Relaxed surfaces of YCa3O4 (Pm-3m)

Miller indices refer to the conventional cell with roughly a = 4.8 Å. A slab's termination, or an adsorbate's site, needn't be the most stable one. Unless it was free, the lattice is the bulk crystal's, which may come from another functional.

A (100) slab (9 Ca, 12 O and 3 Y atoms), relaxed in r2SCAN with the first 8 atoms held:
24
Lattice="4.7809 0 0 0 4.7809 0 0 0 27.2523" pbc="T T F"
Y 0 0 12.431
O 2.39 0 12.431
O 0 2.39 12.431
Ca 2.39 2.39 12.431
O 0 0 14.821
Ca 2.39 0 14.821
Ca 0 2.39 14.821
O 2.39 2.39 14.821
Ca 2.39 2.39 7.565
Y 0 0 7.66
O 2.39 0 7.719
O 0 2.39 7.719
O 0 0 9.954
Ca 2.39 0 10.044
Ca 0 2.39 10.044
O 2.39 2.39 10.018
Y 0 0 17.224
O 2.39 0 17.235
O 0 2.39 17.235
Ca 2.39 2.39 17.252
O 0 0 19.421
O 2.39 2.39 19.54
Ca 2.39 0 19.749
Ca 0 2.39 19.749

A (310) slab (21 Ca, 28 O and 7 Y atoms), relaxed in r2SCAN with the first 20 atoms held:
56
Lattice="4.7809 0 0 0 15.1186 0 0 0 25.883" pbc="T T F"
Ca 0 4.536 11.43
O 2.39 4.536 11.43
Y 0 12.095 11.43
O 2.39 12.095 11.43
O 0 2.268 12.186
Ca 2.39 2.268 12.186
O 0 9.827 12.186
Ca 2.39 9.827 12.186
Ca 0 0 12.942
O 2.39 0 12.942
Y 0 7.559 12.942
O 2.39 7.559 12.942
O 0 5.292 13.697
Ca 2.39 5.292 13.697
O 0 12.851 13.697
Ca 2.39 12.851 13.697
Y 0 3.024 14.453
O 2.39 3.024 14.453
Ca 0 10.583 14.453
O 2.39 10.583 14.453
Ca 2.39 0.423 7.461
Y 0 5.532 7.83
O 0 0.449 7.878
Ca 0 13.362 8.235
O 2.39 5.661 8.272
O 2.39 13.507 8.469
Ca 2.39 11.198 9.031
Ca 2.39 3.697 9.174
O 0 3.779 9.256
O 0 11.34 9.385
Y 0 1.43 9.748
O 2.39 1.444 9.821
Ca 0 8.991 9.758
O 2.39 9.132 10.021
Ca 2.39 6.822 10.348
Ca 2.39 14.315 10.634
O 0 14.333 10.706
O 0 6.864 10.925
O 0 0.717 15.213
Ca 2.39 8.333 15.249
O 0 8.382 15.268
Ca 2.39 0.748 15.406
O 2.39 13.523 15.856
Y 0 13.595 16.037
O 2.39 6.118 16.093
Ca 0 6.041 16.183
O 0 3.716 16.487
O 0 11.412 16.588
Ca 2.39 3.813 16.85
Ca 2.39 11.464 16.851
O 2.39 1.733 17.385
O 2.39 9.178 17.409
Y 0 9.244 17.518
Ca 0 1.668 17.747
O 0 7.245 18.116
Ca 2.39 7.018 18.418

A (210) slab (15 Ca, 20 O and 5 Y atoms), relaxed in r2SCAN with the first 12 atoms held:
40
Lattice="4.7809 0 0 0 10.6905 0 0 0 25.9905" pbc="T T F"
Ca 0 1.069 11.926
O 2.39 1.069 11.926
O 0 6.414 11.926
Ca 2.39 6.414 11.926
Y 0 4.276 12.995
O 2.39 4.276 12.995
O 0 9.621 12.995
Ca 2.39 9.621 12.995
O 0 2.138 14.064
Ca 2.39 2.138 14.064
Ca 0 7.483 14.064
O 2.39 7.483 14.064
Ca 0 9.307 7.43
O 2.39 9.2 7.759
Y 0 1.97 8.311
Ca 2.39 7.173 8.529
O 2.39 1.966 8.731
O 0 7.453 8.92
Ca 2.39 10.566 9.551
Ca 0 5.25 9.701
O 0 10.619 9.777
O 2.39 5.374 9.951
Ca 2.39 3.166 10.668
Y 0 8.528 10.79
O 2.39 8.547 10.925
O 0 3.22 11.007
O 0 5.313 14.967
O 2.39 0.021 15.186
Ca 2.39 5.384 15.205
Y 0 0.062 15.271
O 0 8.544 16.068
Ca 2.39 8.586 16.193
O 2.39 3.318 16.416
Ca 0 3.372 16.412
O 0 1.2 17.021
O 2.39 6.569 17.233
Ca 2.39 1.195 17.521
Y 0 6.878 17.635
O 0 4.857 18.165
Ca 2.39 4.626 18.481

A (110) slab (12 Ca, 16 O and 4 Y atoms), relaxed in r2SCAN:
32
Lattice="4.7809 0 0 0 6.7613 0 0 0 28.8225" pbc="T T F"
Ca 2.39 5.157 7.677
O 0 5.003 7.886
Ca 0 0.025 9.222
Y 0 3.455 9.287
O 2.39 3.522 9.407
O 2.39 6.614 9.42
Ca 2.39 1.665 10.881
O 0 1.669 11.017
O 0 5.053 11.076
Ca 2.39 5.072 11.076
Y 0 0.002 12.718
O 2.39 0.016 12.716
Ca 0 3.358 12.719
O 2.39 3.351 12.733
O 0 1.682 14.415
Ca 2.39 1.684 14.396
O 0 5.063 14.408
Ca 2.39 5.065 14.427
Y 0 3.383 16.104
O 2.39 3.397 16.106
Ca 0 6.739 16.104
O 2.39 6.731 16.09
O 0 1.672 17.747
Ca 2.39 1.691 17.747
O 0 5.05 17.806
Ca 2.39 5.045 17.941
O 2.39 0.141 19.415
O 2.39 3.233 19.403
Y 0 0.074 19.536
Ca 0 3.406 19.601
O 0 1.622 20.937
Ca 2.39 1.777 21.145
